Relaxed structures from a DFT study of the reaction Si-H + HBr → Si-Br + H2 of one molecule with one Si-H bond in hydrogenated amorphous silicon carbonitride (SiCN:H) with 39% H (modelled as Si36N22C28H54)

They can include metastable forms, forms that only their symmetry keeps from distorting, and reference structures, such as a clean host or a free molecule. Many lattices were held, and may come from another functional. Learned potentials proposed many of the starting structures, and made any amorphous part.

A cell of the film after the reaction, with the volatile product taken out (1 Br, 28 C, 53 H, 22 N and 36 Si atoms), relaxed in r2SCAN+rVV10:
140
Lattice="11.5693 0.2679 -0.4327 0.2692 11.4984 0.0281 -0.4302 0.0328 11.6362" pbc="T T T"
C 7.854 11.054 0.065
Si 8.791 0.979 0.238
H 8.25 3.395 0.181
C 5.39 6.883 0.246
N 4.94 3.006 0.315
H 0.349 3.471 0.47
H 0.458 5.399 0.491
H 3.566 9.765 0.63
C 0.148 2.425 0.691
H 11.463 8.458 0.666
C 7.994 2.599 0.899
Si 3.394 3.692 0.868
Si 3.694 6.792 1.005
H 6.165 6.824 1.017
C 0.757 8.862 1.047
H 4.772 10.845 1.011
Si 1.739 1.53 1.108
H 10.989 2.714 1.068
Si 0.34 10.68 1.123
C 5.035 0.284 1.166
C 10.147 0.29 1.481
Si 6.26 3.1 1.475
H 10.683 1.189 1.818
H 8.57 2.861 1.807
H 6.431 4.531 1.845
Si 6.96 11.054 1.762
N 1.766 11.445 1.772
C 3.364 5.202 1.892
C 2.871 2.428 2.196
H 4.152 8.909 2.212
H 11.62 6.934 2.299
C 3.517 8.036 2.405
Si 4.289 1.276 2.531
H 4.277 5.034 2.491
Si 1.712 8.468 2.612
N 6.26 9.812 2.803
N 7.77 0.402 2.908
N 5.697 2.244 2.902
H 6.855 9.027 3.073
H 9.572 9.771 3.212
Si 9.655 11.259 3.159
Si 2.112 5.48 3.343
C 0.972 6.919 3.258
Si 2.099 11.34 3.45
H 5.64 6.747 3.64
N 1.48 9.772 3.743
C 3.627 0.105 3.838
Si 2.043 2.661 3.831
N 1.082 4.117 3.818
Si 6.845 1.465 3.939
Si 4.298 7.318 3.976
N 1.003 1.261 4.069
H 7.379 3.656 4.175
Si 5.313 10.396 4.189
H 0.701 7.066 4.31
Br 10.017 6.085 4.356
N 7.668 2.793 4.635
N 3.322 5.912 4.572
Si 11.462 4.413 4.694
H 1.184 9.468 4.658
N 10.533 11.671 4.719
Si 11.341 1.538 4.838
N 10.432 3.023 4.865
H 5.421 4.398 4.963
C 5.876 0.402 5.106
C 4.718 8.81 5.112
H 9.373 8.715 5.152
Si 4.123 1.081 5.396
C 3.171 2.787 5.372
Si 4.025 4.538 5.446
H 3.828 9.097 5.691
Si 8.897 3.034 5.804
H 5.475 8.48 5.841
H 6.47 0.234 6.011
C 9.261 9.338 6.042
H 8.291 9.846 5.978
H 8.079 5.384 6.189
H 1.499 10.1 6.151
Si 10.637 10.585 6.171
H 0.783 8.47 6.254
N 0.837 4.212 6.575
N 0.698 1.424 6.738
H 1.407 5.057 6.668
C 0.776 9.477 6.697
Si 1.837 2.779 6.798
C 8.604 4.617 6.762
N 3.769 0.295 6.877
H 9.249 8.675 6.913
H 4.468 10.869 6.937
N 8.428 1.812 7.008
H 7.429 2.058 7.062
N 3.977 4.955 7.122
H 9.526 5.06 7.152
H 4.112 5.927 7.382
H 7.978 4.346 7.62
H 5.436 2.92 7.877
H 7.199 10.826 7.931
C 10.63 11.44 7.868
H 2.896 8.642 8.232
Si 0.307 0.806 8.294
Si 4.259 3.738 8.315
Si 1.666 9.485 8.339
Si 3.264 0.787 8.428
Si 8.773 0.799 8.361
C 2.759 2.621 8.409
H 0.798 6.067 8.639
H 11.295 5.006 8.681
N 7.736 11.2 8.709
C 2.039 11.248 8.829
H 10.894 6.69 9.101
H 9.286 8.562 9.149
H 5.558 1.136 9.248
C 0.14 5.7 9.432
Si 10.914 10.306 9.39
N 0.152 2.144 9.462
H 4.602 4.392 9.593
N 0.637 8.857 9.617
C 4.653 0.717 9.695
H 6.678 9.156 9.89
H 5.157 11.154 9.903
H 8.463 2.59 9.987
Si 1.747 2.683 9.989
C 9.428 9.301 9.954
C 8.961 1.614 10.093
Si 7.781 10.136 10.113
Si 10.762 1.801 10.369
H 3.597 9.473 10.576
Si 1.899 11.251 10.659
H 9.717 8.725 10.838
Si 1.05 5.53 11.034
C 0.036 11.266 11.026
N 1.977 4.058 11.055
C 2.293 1.369 11.188
H 5.117 6.094 11.173
Si 1.393 8.504 11.173
H 6.596 11.61 11.199
H 5.092 7.86 11.343
C 2.77 9.723 11.25
Si 4.133 1.392 11.366
N 2.024 6.914 11.385

A cell of the film after the reaction, with the volatile product taken out (1 Br, 28 C, 53 H, 22 N and 36 Si atoms), relaxed in r2SCAN+rVV10:
140
Lattice="11.5693 0.2679 -0.4327 0.2692 11.4984 0.0281 -0.4302 0.0328 11.6362" pbc="T T T"
C 7.853 11.052 0.065
Si 8.789 0.978 0.237
H 8.25 3.394 0.183
C 5.388 6.884 0.247
N 4.939 3.006 0.315
H 0.346 3.472 0.469
H 0.44 5.403 0.459
H 3.565 9.766 0.63
C 0.146 2.426 0.691
H 11.462 8.459 0.667
C 7.992 2.597 0.899
Si 3.393 3.693 0.869
Si 3.692 6.792 1.006
H 6.163 6.825 1.019
C 0.757 8.863 1.048
H 4.77 10.846 1.011
Si 1.737 1.531 1.108
H 10.987 2.715 1.068
Si 0.339 10.681 1.124
C 5.034 0.284 1.166
C 10.145 0.29 1.481
Si 6.258 3.099 1.474
H 10.68 1.19 1.818
H 8.567 2.855 1.808
H 6.431 4.53 1.843
Si 6.958 11.053 1.762
N 1.764 11.446 1.772
C 3.364 5.202 1.893
C 2.87 2.429 2.196
H 4.152 8.909 2.212
H 11.621 6.931 2.296
C 3.517 8.037 2.406
Si 4.288 1.276 2.531
H 4.277 5.034 2.491
Si 1.711 8.468 2.612
N 6.258 9.812 2.803
N 7.768 0.401 2.908
N 5.696 2.244 2.902
H 6.854 9.028 3.074
H 9.571 9.771 3.214
Si 9.654 11.259 3.16
Si 2.112 5.481 3.343
C 0.971 6.918 3.256
Si 2.097 11.34 3.45
H 5.64 6.748 3.641
N 1.478 9.772 3.744
C 3.625 0.105 3.837
Si 2.042 2.662 3.832
N 1.08 4.118 3.818
Si 6.843 1.464 3.939
Si 4.298 7.319 3.977
N 1.001 1.262 4.068
H 7.387 3.654 4.168
Si 5.311 10.396 4.189
H 0.698 7.066 4.307
Br 10.024 6.094 4.373
N 7.668 2.792 4.635
N 3.322 5.912 4.572
Si 11.462 4.413 4.695
H 1.173 9.47 4.656
N 10.533 11.671 4.718
Si 11.34 1.538 4.837
N 10.43 3.024 4.865
H 5.42 4.396 4.964
C 5.874 0.402 5.106
C 4.716 8.81 5.112
H 9.364 8.712 5.165
Si 4.122 1.081 5.396
C 3.17 2.786 5.372
Si 4.024 4.538 5.446
H 3.826 9.098 5.691
Si 8.896 3.034 5.805
H 5.474 8.481 5.841
H 6.467 0.234 6.012
C 9.246 9.35 6.044
H 8.283 9.867 5.957
H 1.493 10.087 6.147
H 8.077 5.381 6.195
Si 10.633 10.586 6.172
H 0.77 8.461 6.263
N 0.836 4.209 6.576
N 0.697 1.423 6.738
H 1.401 5.056 6.676
C 0.768 9.471 6.698
Si 1.837 2.778 6.798
C 8.605 4.615 6.765
N 3.769 0.296 6.878
H 9.214 8.701 6.925
H 4.476 10.874 6.94
N 8.426 1.809 7.006
H 7.426 2.051 7.056
N 3.977 4.955 7.122
H 9.528 5.058 7.152
H 4.092 5.929 7.384
H 7.982 4.342 7.625
H 5.436 2.922 7.88
H 7.212 10.812 7.927
C 10.629 11.441 7.869
H 2.895 8.643 8.23
Si 0.306 0.806 8.294
Si 4.257 3.738 8.317
Si 1.663 9.484 8.339
Si 3.262 0.786 8.429
Si 8.772 0.798 8.361
C 2.757 2.621 8.41
H 0.858 6.04 8.621
H 11.307 5.016 8.657
N 7.735 11.198 8.709
C 2.038 11.248 8.828
H 10.947 6.717 9.047
H 5.557 1.131 9.248
H 9.289 8.555 9.157
C 0.173 5.702 9.404
Si 10.913 10.307 9.392
N 0.151 2.145 9.461
H 4.597 4.394 9.595
N 0.636 8.858 9.619
C 4.651 0.715 9.695
H 6.679 9.154 9.889
H 5.152 11.152 9.905
H 8.459 2.59 9.988
Si 1.746 2.683 9.989
C 9.428 9.3 9.957
C 8.958 1.614 10.093
Si 7.781 10.134 10.114
Si 10.76 1.802 10.368
H 3.595 9.473 10.576
Si 1.897 11.252 10.659
H 9.718 8.729 10.845
Si 1.052 5.531 11.021
C 0.034 11.267 11.027
N 1.976 4.058 11.055
C 2.292 1.369 11.188
H 5.117 6.096 11.174
Si 1.392 8.504 11.174
H 6.594 11.608 11.198
H 5.091 7.861 11.345
C 2.768 9.724 11.251
Si 4.131 1.392 11.366
N 2.022 6.914 11.386

A cell of the film with the gas or its products, at a minimum along the reaction's path (1 Br, 28 C, 55 H, 22 N and 36 Si atoms), relaxed in r2SCAN+rVV10:
142
Lattice="11.5693 0.2679 -0.4327 0.2692 11.4984 0.0281 -0.4302 0.0328 11.6362" pbc="T T T"
C 7.831 11.093 0.106
Si 8.773 1.009 0.305
H 8.219 3.424 0.264
C 5.303 6.894 0.273
N 4.91 2.991 0.379
H 0.355 3.468 0.557
H 0.443 5.358 0.612
H 11.367 8.472 0.724
H 3.516 9.749 0.694
C 0.139 2.424 0.77
Si 3.366 3.682 0.936
C 7.968 2.62 0.976
H 6.11 6.839 1.01
H 10.972 2.721 1.138
Si 3.623 6.792 1.063
C 0.682 8.853 1.124
H 4.741 10.825 1.078
C 5.005 0.264 1.232
Si 1.719 1.515 1.185
Si 0.302 10.684 1.19
C 10.125 0.312 1.547
Si 6.225 3.093 1.542
Si 6.938 11.044 1.806
N 1.74 11.425 1.84
H 10.669 1.204 1.886
H 8.537 2.881 1.887
H 6.359 4.526 1.914
C 3.314 5.201 1.954
C 2.858 2.412 2.266
H 4.019 8.921 2.297
H 11.525 6.859 2.399
C 3.426 8.017 2.482
Si 4.269 1.254 2.6
H 4.231 5.048 2.55
Si 1.606 8.437 2.702
N 6.251 9.789 2.845
Br 8.439 6.704 2.881
N 7.746 0.384 2.954
N 5.675 2.224 2.968
H 6.906 9.059 3.139
H 7.02 6.637 3.24
Si 9.639 11.272 3.221
H 9.585 9.788 3.292
Si 2.07 5.465 3.421
C 0.865 6.879 3.371
Si 2.077 11.317 3.519
H 5.581 6.727 3.636
N 1.428 9.758 3.821
Si 2.043 2.643 3.906
N 1.098 4.096 3.914
C 3.881 11.571 3.935
Si 6.833 1.444 3.991
Si 4.235 7.313 4.034
N 0.998 1.247 4.136
H 7.383 3.617 4.179
Si 5.312 10.372 4.238
H 0.576 7.006 4.423
N 3.301 5.904 4.64
N 7.686 2.767 4.655
H 10.739 5.715 4.708
H 1.166 9.467 4.75
N 10.495 11.715 4.788
Si 11.332 1.568 4.898
N 10.459 3.073 4.917
H 5.408 4.403 4.971
C 5.874 0.376 5.164
H 9.48 8.634 5.245
C 4.737 8.776 5.161
Si -0.06 4.203 5.256
C 3.187 2.757 5.44
Si 4.123 1.049 5.466
Si 4.024 4.516 5.501
H 8.595 5.591 5.62
Si 8.916 3.115 5.797
H 5.526 8.425 5.846
H 3.879 9.058 5.79
H 8.295 9.755 5.929
H 6.476 0.218 6.066
C 9.286 9.31 6.084
H 1.484 10.126 6.232
Si 10.611 10.615 6.225
H 0.746 8.501 6.313
C 8.648 4.849 6.424
N 0.902 4.188 6.699
N 0.697 1.425 6.798
H 1.454 5.036 6.84
C 0.747 9.505 6.763
Si 1.865 2.755 6.876
N 3.778 0.268 6.955
H 7.699 4.878 6.973
H 9.249 8.707 6.998
H 4.502 10.854 7.022
H 9.443 5.154 7.114
N 8.472 2.061 7.162
N 4.026 4.92 7.18
H 7.507 2.397 7.297
H 4.153 5.891 7.447
C 10.588 11.483 7.917
H 5.457 2.878 7.971
H 7.163 10.96 7.957
H 2.841 8.624 8.309
Si 0.288 0.819 8.352
Si 8.764 0.904 8.418
Si 4.277 3.705 8.386
Si 1.622 9.484 8.411
Si 3.253 0.756 8.503
C 2.776 2.592 8.488
H 0.634 6.037 8.732
N 7.711 11.311 8.738
H 11.157 4.977 8.829
C 2.008 11.243 8.896
H 9.227 8.598 9.189
H 5.533 1.085 9.329
H 10.778 6.663 9.271
Si 10.861 10.335 9.441
N 0.144 2.148 9.528
C 0.017 5.672 9.558
H 4.611 4.378 9.656
N 0.573 8.866 9.679
C 4.625 0.676 9.779
H 6.613 9.262 9.872
C 9.361 9.347 9.985
H 5.122 11.116 10.007
H 8.476 2.649 10.079
Si 1.74 2.674 10.055
Si 7.733 10.217 10.125
C 8.951 1.66 10.172
Si 10.752 1.816 10.441
H 3.528 9.441 10.64
Si 1.862 11.245 10.726
H 9.621 8.782 10.886
N 1.955 4.053 11.117
Si 0.994 5.506 11.121
C 0 11.271 11.091
H 5.006 6.102 11.198
Si 1.318 8.5 11.241
C 2.265 1.357 11.261
C 2.71 9.706 11.319
H 6.576 11.677 11.264
Si 4.101 1.373 11.437
N 1.947 6.909 11.45
H 4.99 7.867 11.361

A cell of the film with the gas or its products, at a minimum along the reaction's path (1 Br, 28 C, 55 H, 22 N and 36 Si atoms), relaxed in r2SCAN+rVV10:
142
Lattice="11.5693 0.2679 -0.4327 0.2692 11.4984 0.0281 -0.4302 0.0328 11.6362" pbc="T T T"
C 7.828 11.095 0.118
Si 8.773 1.009 0.317
H 8.226 3.428 0.284
C 5.305 6.92 0.308
N 4.914 3.009 0.396
H 0.351 3.48 0.572
H 0.431 5.369 0.603
H 11.364 8.48 0.731
H 3.514 9.757 0.709
C 0.138 2.435 0.783
C 7.97 2.623 0.993
Si 3.363 3.697 0.953
Si 3.617 6.808 1.082
H 6.083 7.034 1.069
C 0.678 8.861 1.134
H 4.739 10.841 1.086
C 5.007 0.277 1.246
Si 1.718 1.526 1.196
H 10.972 2.729 1.153
Si 0.301 10.691 1.2
C 10.122 0.317 1.559
Si 6.227 3.076 1.553
Si 6.935 11.038 1.82
N 1.738 11.437 1.85
H 10.665 1.21 1.898
H 8.537 2.874 1.909
H 6.384 4.532 1.93
C 3.312 5.214 1.971
H 7.557 5.563 2.189
C 2.857 2.422 2.278
H 4.011 8.932 2.313
Br 8.648 6.494 2.435
H 11.531 6.86 2.396
C 3.416 8.03 2.499
Si 4.262 1.261 2.614
H 4.228 5.065 2.57
Si 1.602 8.446 2.716
N 6.235 9.79 2.853
N 7.742 0.384 2.966
N 5.673 2.234 2.981
H 6.812 8.98 3.093
Si 9.637 11.275 3.232
H 9.583 9.787 3.298
Si 2.067 5.478 3.442
C 0.861 6.888 3.379
Si 2.068 11.328 3.53
H 5.576 6.743 3.66
N 1.41 9.773 3.829
Si 2.037 2.654 3.917
N 1.092 4.105 3.923
C 3.873 11.579 3.945
Si 6.829 1.442 4.002
Si 4.248 7.314 4.045
N 0.991 1.258 4.146
Si 5.3 10.371 4.249
H 7.246 3.623 4.314
H 0.559 7.013 4.429
N 7.678 2.767 4.664
H 10.732 5.723 4.724
N 3.289 5.909 4.661
H 1.132 9.486 4.755
N 10.491 11.721 4.799
Si 11.327 1.576 4.909
N 10.452 3.079 4.927
H 5.398 4.408 4.981
C 5.865 0.375 5.17
C 4.707 8.791 5.177
Si -0.066 4.211 5.264
H 9.49 8.633 5.26
Si 4.117 1.054 5.477
C 3.182 2.764 5.451
Si 4.015 4.526 5.512
H 8.546 5.588 5.566
Si 8.911 3.127 5.802
H 3.833 9.085 5.777
H 5.477 8.448 5.886
H 8.295 9.757 5.924
H 6.47 0.215 6.07
C 9.285 9.314 6.093
H 1.486 10.128 6.243
Si 10.61 10.621 6.238
H 0.748 8.505 6.331
C 8.62 4.871 6.391
N 0.896 4.192 6.708
N 0.693 1.432 6.809
H 1.446 5.042 6.848
C 0.747 9.511 6.776
Si 1.862 2.762 6.886
H 7.674 4.901 6.948
N 3.771 0.276 6.966
H 9.24 8.716 7.009
H 4.467 10.848 7.025
H 9.415 5.209 7.066
N 8.48 2.088 7.184
N 4.028 4.927 7.192
H 7.516 2.424 7.322
H 4.141 5.9 7.459
C 10.586 11.492 7.928
H 5.454 2.882 7.976
H 7.146 10.99 7.971
H 2.839 8.633 8.323
Si 0.287 0.828 8.364
Si 8.764 0.916 8.43
Si 4.278 3.712 8.395
Si 1.621 9.494 8.424
Si 3.251 0.766 8.515
C 2.773 2.602 8.499
H 0.671 6.068 8.737
N 7.709 11.326 8.748
H 11.196 4.991 8.799
C 2.007 11.253 8.909
H 9.228 8.61 9.195
H 5.532 1.099 9.34
H 10.795 6.669 9.253
N 0.143 2.158 9.541
C 0.042 5.686 9.547
Si 10.86 10.345 9.453
H 4.616 4.38 9.668
N 0.572 8.877 9.692
C 4.625 0.689 9.791
H 6.61 9.273 9.876
C 9.358 9.357 9.992
H 5.123 11.13 10.021
Si 1.74 2.685 10.066
H 8.472 2.655 10.095
Si 7.73 10.226 10.131
C 8.95 1.667 10.188
Si 10.752 1.827 10.454
H 3.527 9.452 10.654
Si 1.862 11.256 10.739
H 9.616 8.79 10.893
N 1.957 4.064 11.13
Si 0.996 5.518 11.124
C -0.001 11.282 11.103
C 2.266 1.369 11.273
H 4.94 7.819 11.277
Si 1.317 8.51 11.254
C 2.709 9.717 11.333
H 6.572 11.68 11.279
Si 4.101 1.386 11.45
H 5.092 6.056 11.351
N 1.948 6.919 11.461

A cell of the film with the gas or its products, at a minimum along the reaction's path (1 Br, 28 C, 55 H, 22 N and 36 Si atoms), relaxed in r2SCAN+rVV10:
142
Lattice="11.5693 0.2679 -0.4327 0.2692 11.4984 0.0281 -0.4302 0.0328 11.6362" pbc="T T T"
C 7.836 11.075 0.042
Si 8.784 0.984 0.234
H 8.248 3.399 0.185
C 5.33 6.88 0.161
N 4.917 2.985 0.295
H 0.35 3.456 0.482
H 0.446 5.363 0.526
H 3.542 9.745 0.626
C 0.141 2.411 0.699
H 11.423 8.443 0.672
C 7.985 2.597 0.893
Si 3.378 3.674 0.859
H 6.148 6.778 0.878
Si 3.667 6.775 0.99
H 4.751 10.835 1.018
Si 1.727 1.511 1.113
H 10.977 2.702 1.07
C 0.727 8.839 1.066
Si 0.321 10.666 1.126
C 5.015 0.276 1.159
Si 6.243 3.091 1.447
C 10.134 0.285 1.479
Si 6.941 11.053 1.744
H 10.675 1.18 1.818
H 8.54 2.854 1.814
H 6.402 4.525 1.775
N 1.754 11.422 1.771
C 3.348 5.188 1.88
C 2.862 2.414 2.192
H 4.098 8.895 2.238
H 11.569 6.876 2.374
C 3.5 7.994 2.425
Si 4.281 1.271 2.525
H 4.266 5.027 2.471
Si 1.668 8.431 2.641
N 6.238 9.823 2.789
N 7.754 0.397 2.887
N 5.686 2.245 2.888
H 6.79 8.997 3.026
H 9.558 9.775 3.225
Si 9.636 11.261 3.154
Si 2.112 5.456 3.348
C 0.925 6.882 3.323
Si 2.095 11.323 3.447
Br 6.434 6.624 3.743
C 3.621 0.1 3.833
Si 2.048 2.639 3.836
N 1.117 4.1 3.839
N 1.479 9.752 3.756
Si 6.837 1.462 3.918
Si 4.253 7.332 4.025
N 1.001 1.243 4.062
H 7.318 3.644 4.184
Si 5.308 10.398 4.177
H 0.664 7.011 4.383
N 7.687 2.783 4.59
H 10.724 5.698 4.595
N 3.364 5.886 4.564
H 1.201 9.465 4.682
N 10.505 11.694 4.716
Si 11.335 1.554 4.824
N 10.463 3.058 4.83
H 5.415 4.287 5.011
C 5.875 0.399 5.098
C 4.64 8.841 5.12
Si -0.059 4.194 5.167
H 9.512 8.595 5.188
Si 4.121 1.061 5.399
C 3.169 2.753 5.381
Si 4.029 4.489 5.467
H 8.627 5.59 5.604
H 3.712 9.175 5.609
Si 8.928 3.103 5.727
H 8.309 9.715 5.837
H 5.331 8.527 5.914
H 6.48 0.245 5.999
C 9.301 9.282 6.014
H 0.77 8.492 6.235
H 1.492 10.125 6.17
Si 10.621 10.594 6.156
C 8.682 4.826 6.385
N 0.882 4.182 6.623
N 0.689 1.412 6.73
C 0.76 9.491 6.694
Si 1.849 2.748 6.809
H 1.435 5.027 6.778
N 3.767 0.264 6.877
H 7.734 4.849 6.937
H 9.254 8.692 6.935
H 4.481 10.844 6.939
N 8.483 2.028 7.08
N 3.976 4.927 7.137
H 9.481 5.107 7.081
H 7.509 2.345 7.195
H 4.164 5.893 7.389
H 6.759 7.104 7.456
C 10.597 11.458 7.85
H 5.444 2.893 7.896
H 7.185 10.914 7.886
H 6.538 7.407 8.102
H 2.856 8.613 8.241
Si 0.291 0.801 8.283
Si 8.772 0.877 8.345
Si 4.261 3.707 8.329
Si 1.635 9.47 8.344
Si 3.254 0.75 8.429
C 2.766 2.585 8.418
H 11.226 4.984 8.717
H 0.706 6.062 8.665
N 7.72 11.283 8.669
C 2.015 11.231 8.827
H 9.24 8.571 9.138
H 5.536 1.087 9.248
H 10.819 6.662 9.164
Si 10.875 10.314 9.377
N 0.143 2.131 9.46
C 0.068 5.679 9.468
H 4.6 4.367 9.604
N 0.593 8.851 9.617
C 4.631 0.673 9.699
H 6.626 9.242 9.819
C 9.376 9.327 9.928
H 5.133 11.113 9.924
H 8.479 2.619 10.007
Si 1.738 2.663 9.986
C 8.958 1.632 10.099
Si 7.745 10.197 10.063
Si 10.756 1.795 10.373
H 3.556 9.444 10.57
Si 1.873 11.235 10.658
H 9.642 8.771 10.833
N 1.958 4.044 11.047
Si 1.014 5.505 11.049
H 4.992 6.117 11.048
C 0.012 11.252 11.026
C 2.271 1.349 11.189
Si 1.35 8.49 11.175
C 2.736 9.701 11.25
H 6.583 11.657 11.196
H 5.014 7.874 11.285
Si 4.108 1.369 11.358
N 1.976 6.9 11.39

A cell of the film after the reaction, with the volatile product taken out (1 Br, 28 C, 53 H, 22 N and 36 Si atoms), relaxed in r2SCAN+rVV10:
140
Lattice="11.5693 0.2679 -0.4327 0.2692 11.4984 0.0281 -0.4302 0.0328 11.6362" pbc="T T T"
C 7.837 11.071 0.04
Si 8.786 0.98 0.233
H 8.251 3.394 0.186
C 5.33 6.879 0.162
N 4.92 2.982 0.296
H 0.354 3.454 0.485
H 0.452 5.359 0.536
H 3.545 9.741 0.625
C 0.145 2.409 0.701
H 11.425 8.442 0.673
C 7.987 2.592 0.894
Si 3.381 3.672 0.86
H 6.147 6.766 0.879
Si 3.668 6.774 0.991
H 4.753 10.833 1.018
Si 1.731 1.508 1.114
H 10.981 2.7 1.072
C 0.729 8.837 1.067
Si 0.324 10.664 1.127
C 5.017 0.273 1.159
Si 6.246 3.087 1.447
C 10.136 0.282 1.479
Si 6.943 11.049 1.743
H 10.676 1.179 1.816
H 8.543 2.849 1.814
H 6.406 4.521 1.775
N 1.756 11.419 1.771
C 3.35 5.187 1.881
C 2.866 2.411 2.193
H 4.099 8.894 2.239
H 11.569 6.874 2.381
C 3.5 7.993 2.426
Si 4.284 1.268 2.526
H 4.27 5.027 2.472
Si 1.669 8.43 2.642
N 6.24 9.82 2.788
N 7.756 0.393 2.887
N 5.69 2.242 2.888
H 6.79 8.993 3.024
H 9.566 9.773 3.227
Si 9.64 11.26 3.154
Si 2.115 5.455 3.349
C 0.928 6.881 3.325
Si 2.097 11.322 3.448
Br 6.433 6.62 3.729
Si 2.051 2.637 3.836
N 1.121 4.099 3.84
N 1.479 9.752 3.756
Si 6.84 1.459 3.919
C 3.893 11.595 3.862
Si 4.257 7.329 4.024
N 1.003 1.242 4.063
H 7.321 3.64 4.184
Si 5.311 10.395 4.177
H 0.672 7.01 4.387
N 7.691 2.779 4.589
H 10.731 5.699 4.596
N 3.367 5.884 4.566
H 1.195 9.466 4.68
N 10.508 11.696 4.717
Si 11.337 1.554 4.825
N 10.467 3.06 4.832
H 5.419 4.287 5.011
C 5.878 0.397 5.099
C 4.65 8.835 5.122
Si -0.055 4.194 5.169
H 9.509 8.59 5.2
Si 4.125 1.059 5.4
C 3.173 2.751 5.382
Si 4.034 4.488 5.468
H 8.629 5.589 5.58
H 3.727 9.166 5.621
Si 8.93 3.106 5.727
H 8.309 9.737 5.807
H 5.35 8.518 5.909
H 6.484 0.243 6
C 9.292 9.294 6.011
H 0.768 8.489 6.238
H 1.492 10.119 6.17
Si 10.621 10.595 6.156
C 8.684 4.835 6.372
N 0.887 4.181 6.624
N 0.692 1.412 6.731
C 0.759 9.489 6.695
Si 1.853 2.747 6.809
H 1.441 5.026 6.779
N 3.77 0.262 6.878
H 7.738 4.872 6.926
H 9.219 8.719 6.941
H 4.481 10.842 6.939
N 8.488 2.037 7.085
N 3.979 4.925 7.138
H 9.488 5.123 7.059
H 7.517 2.361 7.208
H 4.144 5.894 7.393
C 10.599 11.459 7.85
H 5.447 2.893 7.895
H 7.183 10.925 7.885
H 2.855 8.61 8.239
Si 0.293 0.801 8.284
Si 8.776 0.88 8.346
Si 4.263 3.705 8.331
Si 1.635 9.469 8.344
Si 3.257 0.748 8.43
C 2.769 2.583 8.419
H 11.216 4.978 8.73
H 0.692 6.055 8.669
N 7.723 11.286 8.668
C 2.017 11.23 8.827
H 9.25 8.566 9.145
H 5.539 1.085 9.249
H 10.811 6.657 9.177
Si 10.877 10.315 9.377
N 0.146 2.13 9.461
C 0.06 5.675 9.477
H 4.602 4.363 9.606
N 0.594 8.85 9.617
C 4.634 0.671 9.7
H 6.632 9.236 9.802
C 9.379 9.329 9.929
H 5.135 11.111 9.925
H 8.482 2.619 10.009
Si 1.741 2.661 9.987
C 8.961 1.631 10.101
Si 7.746 10.196 10.058
Si 10.76 1.794 10.374
H 3.557 9.441 10.569
Si 1.877 11.233 10.658
H 9.644 8.78 10.839
N 1.961 4.042 11.048
H 4.988 6.123 11.042
C 0.015 11.251 11.027
Si 1.015 5.503 11.053
C 2.274 1.347 11.189
Si 1.351 8.488 11.175
C 2.738 9.699 11.249
H 6.585 11.656 11.195
H 5.02 7.877 11.296
Si 4.111 1.368 11.359
N 1.977 6.898 11.391
